Relaxed structures: P-31c Ti6O(0001) on R-3c InF3(0001)

2 cells of Ti6O(0001) on 2 of InF3(0001), with [11-20] along [11-20]; the film is strained by −0.3% and −0.3% in the plane and +0.2% along its normal. The learned potential PET-MAD placed the film on the substrate, for up to three pairs of terminations. DFT then relaxed up to 6 Å on each side of the interface, with the rest of the substrate held and the rest of the film rigid, and the same atoms of each slab alone.

The interface (48 F, 16 In, 6 O and 36 Ti atoms), relaxed in r2SCAN+rVV10:
106
Lattice="-2.5413 4.4017 0 -7.6241 -4.4017 0 0 0 48" pbc="T T F"
F -7.574 -0.059 7.324
F -2.084 1.088 7.426
F -2.796 3.577 7.431
F -6.876 -2.542 7.583
F -5.333 1.786 7.564
F -4.351 -0.766 7.74
In -8.661 -1.655 8.176
In -4.901 -2.673 8.331
In -2.245 -0.776 8.274
F -8.604 -0.086 9.677
F -0.878 1.467 9.836
F -3.448 3.019 9.824
F -5.869 -1.537 9.865
F -6.116 1.396 9.942
F -3.274 -0.027 9.97
In -5.061 -0.015 11.049
In -0.014 0.021 11.094
F -6.756 -2.97 12.296
F -4.277 -1.467 12.296
F -6.756 0.036 12.296
F -1.673 0.036 12.296
F -4.215 1.431 12.296
F -1.736 2.934 12.296
In -5.083 -2.934 13.531
In -2.541 1.467 13.531
F -5.951 -1.503 14.766
F -8.43 0 14.766
F -3.347 0 14.766
F -5.951 1.503 14.766
F -0.868 1.503 14.766
F -3.409 2.898 14.766
In -7.624 -1.467 16.001
In -2.541 -1.467 16.001
F -6.819 -2.934 17.236
F -9.297 -1.431 17.236
F -4.215 -1.431 17.236
F -6.756 -0.036 17.236
F -1.673 -0.036 17.236
F -4.277 1.467 17.236
In -5.083 0 18.471
In 0 0 18.471
F -5.888 -1.467 19.706
F -8.492 0.036 19.706
F -3.409 0.036 19.706
F -5.951 1.431 19.706
F -0.868 1.431 19.706
F -3.347 2.934 19.706
In -2.552 1.464 20.9
In -7.618 1.457 20.961
F -4.264 1.451 22.128
F -6.747 -2.89 22.162
F -4.19 -1.536 22.204
F -6.87 -0.031 22.253
F -1.705 0.238 22.299
F -1.987 2.952 22.264
In -7.872 -1.785 23.679
In -5.023 -0.119 23.677
In -3.938 3.096 23.792
F -6.324 -0.979 26.905
F -8.871 0.49 26.901
F -3.769 0.5 26.914
F -6.322 1.96 26.893
F -1.256 1.951 26.919
F -3.776 3.435 26.934
Ti -7.172 -2.439 28.138
Ti -4.63 -0.981 28.134
Ti -7.165 0.491 28.131
Ti -4.634 1.962 28.144
Ti -2.085 0.493 28.158
Ti -2.086 3.424 28.153
Ti -5.484 -2.471 30.327
Ti -8.024 -0.952 30.334
Ti -2.949 -0.954 30.338
Ti -5.451 0.487 30.328
Ti -0.367 0.498 30.337
Ti -2.953 1.938 30.339
O -8.863 0.492 31.574
O -3.785 0.491 31.576
Ti -7.17 -2.458 32.809
Ti -4.624 -0.962 32.813
Ti -7.19 0.5 32.818
Ti -2.109 0.496 32.818
Ti -4.632 1.942 32.81
Ti -2.078 3.44 32.812
Ti -5.487 -2.419 35.06
Ti -8 -0.988 35.062
Ti -2.917 -0.988 35.062
Ti -5.481 0.476 35.062
Ti -0.398 0.476 35.062
Ti -2.945 1.983 35.06
O -6.326 -0.973 36.3
O -3.784 3.428 36.3
Ti -7.164 -2.432 37.517
Ti -4.648 -0.976 37.517
Ti -7.163 0.478 37.513
Ti -2.08 0.478 37.513
Ti -4.623 1.97 37.517
Ti -2.107 3.425 37.517
Ti -5.503 -2.491 39.74
Ti -8.054 -0.931 39.743
Ti -2.971 -0.931 39.743
Ti -5.424 0.492 39.749
Ti -0.342 0.492 39.749
Ti -2.961 1.911 39.74
O -8.866 0.491 40.753
O -3.783 0.492 40.753

The strained slab of P-31c Ti6O(0001) alone (6 O and 36 Ti atoms), relaxed in r2SCAN+rVV10:
42
Lattice="-2.5413 4.4017 0 -7.6241 -4.4017 0 0 0 25.6" pbc="T T F"
Ti -7.204 -2.431 6.501
Ti -4.663 -0.99 6.505
Ti -7.179 0.489 6.497
Ti -2.096 0.489 6.497
Ti -4.663 1.971 6.501
Ti -2.121 3.412 6.505
Ti -5.522 -2.461 8.668
Ti -8.061 -0.944 8.671
Ti -2.978 -0.944 8.671
Ti -5.483 0.503 8.669
Ti -0.401 0.503 8.669
Ti -2.981 1.941 8.668
O -8.897 0.498 9.924
O -3.815 0.498 9.924
Ti -7.202 -2.451 11.156
Ti -4.652 -0.955 11.158
Ti -7.222 0.505 11.163
Ti -2.139 0.505 11.163
Ti -4.661 1.951 11.156
Ti -2.11 3.446 11.158
Ti -5.517 -2.412 13.403
Ti -8.031 -0.981 13.406
Ti -2.948 -0.981 13.406
Ti -5.512 0.483 13.406
Ti -0.429 0.483 13.406
Ti -2.976 1.99 13.403
O -6.356 -0.966 14.644
O -3.815 3.435 14.644
Ti -7.195 -2.425 15.86
Ti -4.679 -0.969 15.86
Ti -7.193 0.484 15.856
Ti -2.111 0.484 15.856
Ti -4.654 1.977 15.86
Ti -2.138 3.432 15.86
Ti -5.533 -2.484 18.084
Ti -8.085 -0.924 18.086
Ti -3.002 -0.924 18.086
Ti -5.455 0.499 18.093
Ti -0.373 0.499 18.093
Ti -2.992 1.917 18.084
O -8.897 0.498 19.097
O -3.814 0.498 19.097
